Relaxed structures from a DFT study of Sb on Ge's site at the 90° Shockley partial in Ge (Fd-3m)

They can include metastable forms and reference structures, such as a clean host or a free molecule. Learned potentials proposed many of the starting structures, and made any amorphous part.

The defect in the dipole's cell (Ge575Sb, charge +1), relaxed in r2SCAN:
576
Lattice="19.6782 -19.7375 0.0104 21.9969 19.7375 -0.0297 0 0 16.0607" pbc="T T T"
Ge 20.514 -16.857 0.013
Ge 22.793 -16.016 0.013
Ge 22.699 -13.559 0.009
Ge 18.067 -12.729 0.012
Ge 24.978 -12.692 0.006
Ge 11.005 -10.272 0.009
Ge 18.027 -10.262 0.008
Ge 24.948 -10.251 0.003
Ge 20.349 -9.446 0.007
Ge 20.375 -6.984 0.007
Ge 27.267 -6.995 -0.006
Ge 15.734 -6.155 0.001
Ge 22.699 -6.163 0.003
Ge 29.575 -6.196 0.017
Ge 8.611 -6.14 0.008
Ge 29.606 -3.75 0.025
Ge 15.834 -3.685 0.002
Ge 22.8 -3.702 0.004
Ge 3.831 -2.878 0.02
Ge 18.206 -2.877 0.001
Ge 25.131 -2.881 -0.006
Ge 18.519 -0.424 0.009
Ge 1.134 0.414 0.03
Ge 20.852 0.418 -0.011
Ge 7.675 2.919 -0.005
Ge 21.146 2.871 0.001
Ge 14.357 3.021 0.016
Ge 30.578 3.594 -0.005
Ge 23.493 3.702 -0.002
Ge 37.885 3.723 -0.015
Ge 16.659 3.767 0.003
Ge 30.636 6.098 0.012
Ge 16.72 6.202 0.006
Ge 23.604 6.163 -0.002
Ge 19.025 7.007 -0.002
Ge 25.945 6.976 -0.001
Ge 25.98 9.445 -0.003
Ge 12.159 9.458 -0.014
Ge 19.046 9.454 0.001
Ge 14.458 10.254 0.023
Ge 21.35 10.28 -0.008
Ge 28.312 10.263 0.007
Ge 21.316 12.737 -0.01
Ge 28.289 12.741 -0.005
Ge 16.72 13.505 -0.015
Ge 23.62 13.563 -0.012
Ge 23.527 16.023 -0.014
Ge 18.902 16.822 -0.017
Ge 3.499 -0.414 0.081
Ge 7.952 0.451 0.071
Ge 14.432 12.687 0.057
Ge 31.919 -2.992 0.154
Ge 13.925 0.644 0.274
Ge 32.477 -0.646 0.675
Ge 11.605 0.651 1.304
Ge 34.787 -0.627 1.721
Ge 11.044 3.003 1.841
Ge 12.198 -6.078 1.943
Ge 12.234 -3.573 1.875
Ge 24.334 0.405 1.937
Ge 8.718 7.068 1.937
Ge 17.067 -16.863 2.022
Ge 19.356 -16.013 2.024
Ge 19.242 -13.556 2.018
Ge 26.127 -13.526 1.998
Ge 14.546 -12.763 2.018
Ge 21.544 -12.73 2.014
Ge 14.512 -10.27 2.01
Ge 21.505 -10.273 2.011
Ge 28.377 -10.248 1.982
Ge 16.853 -9.45 2.019
Ge 30.691 -9.495 2.002
Ge 9.834 -9.429 2.025
Ge 23.807 -9.44 2.012
Ge 30.682 -7.076 2.009
Ge 16.879 -6.973 2.022
Ge 23.83 -6.99 2.011
Ge 9.843 -6.919 2.012
Ge 19.224 -6.165 2.017
Ge 26.14 -6.176 2.003
Ge 5.035 -3.688 2.034
Ge 19.326 -3.699 2.021
Ge 26.224 -3.725 2.005
Ge 35.223 -3.02 2.009
Ge 21.675 -2.874 2.009
Ge 28.535 -2.93 2.042
Ge 7.356 -2.825 2.043
Ge 14.678 -2.813 1.987
Ge 28.771 -0.473 1.958
Ge 21.962 -0.42 1.99
Ge 17.49 0.425 2.038
Ge 39.376 0.411 1.985
Ge 4.269 2.886 2.014
Ge 17.716 2.882 2.015
Ge 24.647 2.858 1.994
Sb 34.146 3.515 1.989
Ge 27.041 3.647 1.988
Ge 20.037 3.707 2.01
Ge 6.513 3.77 1.979
Ge 13.272 3.899 1.997
Ge 27.119 6.128 1.996
Ge 20.143 6.163 2.006
Ge 34.164 6.214 1.994
Ge 13.299 6.304 2.01
Ge 29.479 6.928 2.037
Ge 15.608 7.035 2.014
Ge 22.463 6.995 2.004
Ge 29.504 9.433 2.014
Ge 15.611 9.462 2.025
Ge 22.498 9.456 2.004
Ge 17.903 10.28 2.008
Ge 24.819 10.28 2.002
Ge 17.866 12.723 2.006
Ge 24.795 12.747 2
Ge 20.154 13.55 2
Ge 27.115 13.581 2.002
Ge 20.058 15.999 1.991
Ge 22.335 16.843 1.992
Ge 22.026 19.306 2.001
Ge 32.97 -6.282 2.103
Ge 15.177 -0.382 2.085
Ge 4.673 0.435 2.087
Ge 31.502 2.713 2.115
Ge 32.956 -3.858 2.163
Ge 7.087 -0.354 2.196
Ge 31.067 0.293 2.42
Ge 11.741 -0.355 3.607
Ge 35.778 0.31 3.837
Ge 11.131 -2.762 3.91
Ge 38.196 -0.451 3.939
Ge 27.652 0.373 3.944
Ge 9.889 3.855 3.861
Ge 9.873 6.278 3.921
Ge 20.523 -16.852 4.032
Ge 22.799 -16.008 4.031
Ge 15.739 -13.572 4.03
Ge 22.695 -13.558 4.023
Ge 18.061 -12.744 4.024
Ge 24.981 -12.727 4.016
Ge 11.003 -10.278 4.034
Ge 18.026 -10.277 4.022
Ge 24.94 -10.285 4.015
Ge 20.348 -9.457 4.02
Ge 27.232 -9.468 3.998
Ge 13.338 -9.419 4.012
Ge 20.377 -6.996 4.019
Ge 27.231 -7.041 4.01
Ge 13.352 -6.915 3.986
Ge 29.541 -6.312 4.013
Ge 22.696 -6.167 4.017
Ge 8.681 -6.051 4.031
Ge 15.716 -6.126 4.027
Ge 29.564 -3.908 4.028
Ge 36.337 -3.774 4.044
Ge 22.796 -3.71 4.013
Ge 15.788 -3.644 4.034
Ge 8.671 -3.53 4.023
Ge 3.802 -2.888 4.031
Ge 18.183 -2.861 4.029
Ge 25.117 -2.889 4.009
Ge 3.481 -0.424 4.036
Ge 25.337 -0.432 3.986
Ge 1.155 0.423 4.011
Ge 20.87 0.417 4.034
Ge 28.129 2.807 4.045
Ge 14.293 2.91 3.981
Ge 21.159 2.871 4.014
Ge 7.624 3.017 4.014
Ge 16.605 3.713 4.018
Ge 23.508 3.699 4.003
Ge 37.86 3.699 3.997
Ge 16.697 6.166 4.02
Ge 23.617 6.166 4.006
Ge 19.007 6.984 4.012
Ge 25.961 6.981 4.002
Ge 32.98 6.953 4.044
Ge 12.16 7.073 4.014
Ge 19.036 9.435 4.011
Ge 12.152 9.491 4.021
Ge 25.999 9.461 4.004
Ge 14.466 10.244 4.041
Ge 21.339 10.269 4.012
Ge 28.337 10.298 4.014
Ge 21.307 12.725 4.009
Ge 28.337 12.794 4.005
Ge 16.719 13.521 4.023
Ge 23.609 13.552 4.005
Ge 23.506 16.009 3.999
Ge 18.908 16.836 3.999
Ge 18.498 -0.408 4.086
Ge 14.034 0.448 4.063
Ge 35.572 2.774 4.104
Ge 30.63 6.089 4.081
Ge 14.449 12.665 4.076
Ge 31.795 -3.015 4.185
Ge 30.565 3.585 4.193
Ge 8.051 0.629 4.3
Ge 31.224 -0.669 4.735
Ge 10.36 0.642 5.341
Ge 28.905 -0.652 5.755
Ge 39.36 0.406 5.946
Ge 10.922 2.983 5.87
Ge 17.041 -16.866 6.046
Ge 19.339 -16.025 6.04
Ge 19.231 -13.566 6.037
Ge 26.125 -13.51 6.039
Ge 14.56 -12.733 6.035
Ge 21.535 -12.74 6.033
Ge 14.53 -10.255 6.016
Ge 21.495 -10.284 6.031
Ge 28.384 -10.259 6.001
Ge 23.798 -9.458 6.022
Ge 30.684 -9.464 6.037
Ge 9.832 -9.431 6.045
Ge 16.865 -9.442 6.027
Ge 16.892 -6.973 6.023
Ge 23.814 -7.011 6.025
Ge 30.677 -7.044 6.046
Ge 9.842 -6.928 6.036
Ge 19.234 -6.165 6.025
Ge 26.12 -6.208 6.018
Ge 12.192 -6.086 6.011
Ge 26.175 -3.773 6.021
Ge 5.018 -3.71 6.028
Ge 19.34 -3.704 6.024
Ge 12.221 -3.583 5.985
Ge 28.478 -3.03 6.009
Ge 21.687 -2.874 6.023
Ge 35.17 -2.935 6.032
Ge 7.318 -2.821 6.02
Ge 34.89 -0.469 5.961
Ge 21.978 -0.422 6.035
Ge 24.312 0.421 6.016
Ge 4.275 2.899 6.028
Ge 17.702 2.875 6.028
Ge 24.62 2.874 6.025
Ge 13.232 3.744 5.997
Ge 20.033 3.699 6.019
Ge 26.989 3.688 6.031
Ge 6.524 3.793 6.042
Ge 13.267 6.189 6.006
Ge 20.14 6.16 6.019
Ge 27.103 6.157 6.022
Ge 34.238 6.151 6.023
Ge 8.733 7.046 5.956
Ge 15.573 6.99 6.028
Ge 22.464 6.984 6.015
Ge 15.593 9.43 6.045
Ge 22.498 9.446 6.016
Ge 29.494 9.457 6.03
Ge 17.894 10.247 6.019
Ge 24.819 10.266 6.014
Ge 17.87 12.689 6.016
Ge 24.79 12.733 6.01
Ge 20.149 13.552 6.014
Ge 27.107 13.562 6.011
Ge 20.063 16.009 6.012
Ge 22.343 16.849 6.008
Ge 22.047 19.316 5.983
Ge 32.976 -6.273 6.089
Ge 32.951 -3.853 6.144
Ge 14.633 -2.812 6.068
Ge 6.806 -0.383 6.129
Ge 4.503 0.432 6.068
Ge 17.319 0.431 6.096
Ge 31.988 2.787 6.148
Ge 34.306 3.673 6.062
Ge 29.457 6.968 6.059
Ge 14.893 -0.344 6.203
Ge 32.612 0.376 6.435
Ge 10.23 -0.388 7.62
Ge 10.852 -2.8 7.916
Ge 27.938 0.341 7.854
Ge 36.043 0.376 7.926
Ge 9.892 3.843 7.911
Ge 20.516 -16.856 8.049
Ge 22.795 -16.016 8.045
Ge 15.742 -13.563 8.046
Ge 22.7 -13.559 8.04
Ge 18.06 -12.733 8.045
Ge 24.978 -12.692 8.037
Ge 11.008 -10.29 8.047
Ge 18.025 -10.266 8.041
Ge 24.949 -10.25 8.034
Ge 13.345 -9.45 8.026
Ge 20.347 -9.448 8.038
Ge 27.25 -9.434 8.009
Ge 13.378 -6.961 8.001
Ge 20.374 -6.986 8.039
Ge 27.267 -6.995 8.025
Ge 15.733 -6.157 8.033
Ge 22.699 -6.163 8.034
Ge 29.574 -6.195 8.048
Ge 8.61 -6.139 8.041
Ge 36.326 -3.802 8.013
Ge 8.529 -3.663 8.029
Ge 15.833 -3.687 8.033
Ge 22.801 -3.702 8.035
Ge 18.205 -2.878 8.032
Ge 25.133 -2.88 8.026
Ge 18.518 -0.425 8.04
Ge 25.513 -0.435 7.959
Ge 38.347 -0.44 7.987
Ge 20.852 0.418 8.02
Ge 28.201 2.808 7.987
Ge 35.535 2.815 8.048
Ge 7.676 2.919 8.024
Ge 21.145 2.871 8.033
Ge 14.357 3.021 8.046
Ge 23.491 3.703 8.033
Ge 37.835 3.709 8.028
Ge 16.659 3.767 8.033
Ge 30.648 6.089 8.044
Ge 16.719 6.202 8.036
Ge 23.605 6.164 8.029
Ge 9.866 6.264 7.965
Ge 32.995 6.94 8.024
Ge 12.164 7.037 8.008
Ge 19.024 7.007 8.028
Ge 25.946 6.976 8.032
Ge 25.98 9.445 8.028
Ge 12.159 9.457 8.016
Ge 19.046 9.454 8.031
Ge 21.35 10.281 8.023
Ge 28.312 10.262 8.041
Ge 21.316 12.737 8.021
Ge 28.289 12.741 8.026
Ge 16.721 13.502 8.015
Ge 23.62 13.563 8.019
Ge 23.526 16.023 8.018
Ge 18.897 16.83 8.015
Ge 29.607 -3.75 8.057
Ge 3.831 -2.877 8.051
Ge 3.499 -0.414 8.112
Ge 1.134 0.414 8.063
Ge 7.952 0.451 8.102
Ge 30.613 3.586 8.073
Ge 14.458 10.253 8.053
Ge 14.433 12.685 8.088
Ge 31.918 -2.991 8.184
Ge 13.924 0.643 8.305
Ge 32.481 -0.65 8.714
Ge 11.605 0.651 9.334
Ge 34.793 -0.637 9.751
Ge 12.234 -3.574 9.905
Ge 11.043 3.003 9.871
Ge 19.241 -13.556 10.048
Ge 26.127 -13.526 10.029
Ge 14.507 -12.791 10.048
Ge 21.543 -12.729 10.045
Ge 14.504 -10.294 10.04
Ge 21.505 -10.272 10.042
Ge 28.377 -10.249 10.012
Ge 16.843 -9.46 10.05
Ge 30.691 -9.496 10.032
Ge 23.808 -9.438 10.043
Ge 30.682 -7.078 10.039
Ge 23.833 -6.987 10.041
Ge 9.844 -6.922 10.042
Ge 19.221 -6.169 10.048
Ge 26.143 -6.17 10.034
Ge 12.198 -6.079 9.973
Ge 26.233 -3.717 10.036
Ge 35.221 -3.025 10.039
Ge 21.674 -2.875 10.04
Ge 14.678 -2.814 10.017
Ge 28.802 -0.453 9.99
Ge 21.962 -0.42 10.02
Ge 24.334 0.406 9.968
Ge 39.372 0.418 10.017
Ge 4.272 2.887 10.044
Ge 17.714 2.882 10.045
Ge 24.651 2.858 10.024
Ge 34.169 3.533 10.027
Ge 27.046 3.645 10.019
Ge 20.035 3.707 10.041
Ge 6.515 3.77 10.01
Ge 13.272 3.899 10.027
Ge 27.125 6.127 10.026
Ge 34.163 6.055 10.022
Ge 20.142 6.164 10.037
Ge 13.298 6.304 10.041
Ge 15.608 7.035 10.044
Ge 22.462 6.995 10.035
Ge 8.718 7.068 9.967
Ge 29.507 9.428 10.044
Ge 22.498 9.456 10.034
Ge 17.903 10.278 10.038
Ge 24.818 10.281 10.032
Ge 17.866 12.721 10.037
Ge 24.795 12.747 10.03
Ge 20.153 13.553 10.03
Ge 27.115 13.581 10.033
Ge 20.054 16.003 10.021
Ge 22.332 16.845 10.022
Ge 22.021 19.307 10.032
Ge 17.056 -16.855 10.052
Ge 19.349 -16.013 10.054
Ge 9.837 -9.433 10.055
Ge 16.876 -6.981 10.052
Ge 32.969 -6.285 10.133
Ge 5.035 -3.688 10.064
Ge 19.325 -3.701 10.051
Ge 28.545 -2.915 10.073
Ge 7.356 -2.824 10.073
Ge 15.176 -0.383 10.115
Ge 4.674 0.435 10.118
Ge 17.49 0.425 10.069
Ge 31.709 2.757 10.143
Ge 29.486 6.923 10.067
Ge 15.611 9.461 10.056
Ge 32.955 -3.862 10.192
Ge 7.087 -0.354 10.227
Ge 31.096 0.35 10.444
Ge 11.741 -0.355 11.637
Ge 11.131 -2.762 11.94
Ge 35.762 0.346 11.851
Ge 9.889 3.855 11.892
Ge 15.734 -13.582 12.047
Ge 24.982 -12.727 12.046
Ge 24.94 -10.284 12.045
Ge 20.346 -9.458 12.049
Ge 27.232 -9.466 12.028
Ge 13.335 -9.424 12.037
Ge 20.377 -6.997 12.049
Ge 27.232 -7.04 12.039
Ge 13.352 -6.919 12.015
Ge 29.542 -6.31 12.043
Ge 22.696 -6.166 12.047
Ge 22.798 -3.71 12.043
Ge 25.12 -2.886 12.038
Ge 25.343 -0.43 12.014
Ge 38.178 -0.443 11.963
Ge 1.155 0.424 12.039
Ge 27.658 0.379 11.968
Ge 35.495 2.818 11.992
Ge 14.292 2.91 12.012
Ge 21.158 2.871 12.043
Ge 7.624 3.018 12.044
Ge 16.604 3.713 12.048
Ge 23.505 3.699 12.03
Ge 37.816 3.687 12.016
Ge 23.617 6.166 12.035
Ge 9.874 6.278 11.951
Ge 32.995 6.929 12.036
Ge 19.006 6.984 12.043
Ge 25.962 6.982 12.03
Ge 12.16 7.072 12.045
Ge 19.035 9.435 12.042
Ge 25.999 9.461 12.033
Ge 21.338 10.269 12.042
Ge 28.337 10.297 12.041
Ge 21.307 12.725 12.038
Ge 28.338 12.794 12.034
Ge 23.608 13.552 12.035
Ge 23.506 16.009 12.028
Ge 18.903 16.843 12.028
Ge 20.526 -16.852 12.056
Ge 22.802 -16.008 12.06
Ge 22.696 -13.558 12.052
Ge 18.054 -12.748 12.052
Ge 11.007 -10.297 12.056
Ge 18.025 -10.281 12.05
Ge 8.681 -6.051 12.059
Ge 15.714 -6.128 12.057
Ge 29.567 -3.905 12.056
Ge 36.337 -3.779 12.07
Ge 15.788 -3.646 12.064
Ge 8.671 -3.53 12.053
Ge 3.801 -2.888 12.061
Ge 18.182 -2.862 12.059
Ge 3.481 -0.424 12.066
Ge 18.497 -0.409 12.116
Ge 14.034 0.448 12.094
Ge 20.869 0.417 12.063
Ge 28.155 2.81 12.065
Ge 30.642 6.081 12.109
Ge 16.697 6.166 12.05
Ge 12.152 9.49 12.052
Ge 14.466 10.243 12.071
Ge 14.448 12.664 12.106
Ge 16.719 13.518 12.054
Ge 31.797 -3.01 12.212
Ge 30.601 3.576 12.173
Ge 8.051 0.629 12.33
Ge 31.23 -0.659 12.746
Ge 10.361 0.642 13.372
Ge 28.911 -0.65 13.776
Ge 10.922 2.983 13.901
Ge 17.044 -16.867 14.046
Ge 14.53 -10.255 14.042
Ge 28.385 -10.259 14.03
Ge 26.121 -6.207 14.047
Ge 12.192 -6.086 14.038
Ge 12.221 -3.583 14.014
Ge 28.481 -3.028 14.037
Ge 7.318 -2.821 14.049
Ge 34.886 -0.47 13.968
Ge 24.312 0.421 14.042
Ge 39.359 0.405 13.966
Ge 24.621 2.874 14.048
Ge 13.232 3.744 14.028
Ge 20.033 3.699 14.049
Ge 26.989 3.688 14.04
Ge 34.303 3.673 14.015
Ge 13.267 6.189 14.037
Ge 20.14 6.16 14.05
Ge 27.103 6.157 14.05
Ge 34.238 6.151 14.035
Ge 8.734 7.047 13.986
Ge 22.464 6.984 14.045
Ge 22.498 9.446 14.045
Ge 24.819 10.266 14.043
Ge 17.869 12.689 14.047
Ge 24.79 12.732 14.039
Ge 20.149 13.551 14.043
Ge 27.107 13.562 14.04
Ge 20.063 16.008 14.037
Ge 22.343 16.849 14.037
Ge 22.047 19.316 14.009
Ge 19.341 -16.025 14.061
Ge 19.231 -13.566 14.062
Ge 26.125 -13.51 14.069
Ge 14.56 -12.733 14.051
Ge 21.535 -12.74 14.062
Ge 21.495 -10.283 14.06
Ge 23.798 -9.457 14.052
Ge 30.684 -9.463 14.067
Ge 9.832 -9.432 14.059
Ge 16.865 -9.442 14.055
Ge 16.892 -6.973 14.052
Ge 23.815 -7.01 14.055
Ge 30.677 -7.043 14.075
Ge 9.843 -6.928 14.062
Ge 32.976 -6.272 14.119
Ge 19.234 -6.165 14.054
Ge 26.177 -3.771 14.05
Ge 5.017 -3.71 14.057
Ge 19.34 -3.704 14.053
Ge 21.687 -2.874 14.052
Ge 35.168 -2.935 14.054
Ge 14.633 -2.812 14.097
Ge 21.979 -0.422 14.063
Ge 4.504 0.432 14.097
Ge 17.319 0.431 14.125
Ge 4.276 2.9 14.058
Ge 17.702 2.875 14.058
Ge 6.524 3.793 14.073
Ge 15.573 6.99 14.059
Ge 29.457 6.968 14.076
Ge 15.593 9.43 14.076
Ge 29.494 9.457 14.058
Ge 17.894 10.247 14.051
Ge 32.949 -3.851 14.171
Ge 6.806 -0.383 14.159
Ge 14.893 -0.344 14.233
Ge 31.987 2.787 14.157
Ge 32.61 0.378 14.458
Ge 10.23 -0.388 15.65
Ge 10.852 -2.8 15.946
Ge 27.935 0.335 15.876
Ge 36.055 0.333 15.937
Ge 35.622 2.775 15.925
Ge 9.891 3.843 15.941
Ge 27.25 -9.434 16.038
Ge 13.378 -6.957 16.03
Ge 36.325 -3.797 16.041
Ge 38.364 -0.45 16.011
Ge 25.509 -0.437 15.987
Ge 28.175 2.806 16.006
Ge 9.866 6.264 15.995
Ge 12.164 7.037 16.039
Ge 32.98 6.962 16.017
Ge 15.747 -13.552 16.062
Ge 13.348 -9.445 16.051
Ge 8.529 -3.664 16.058
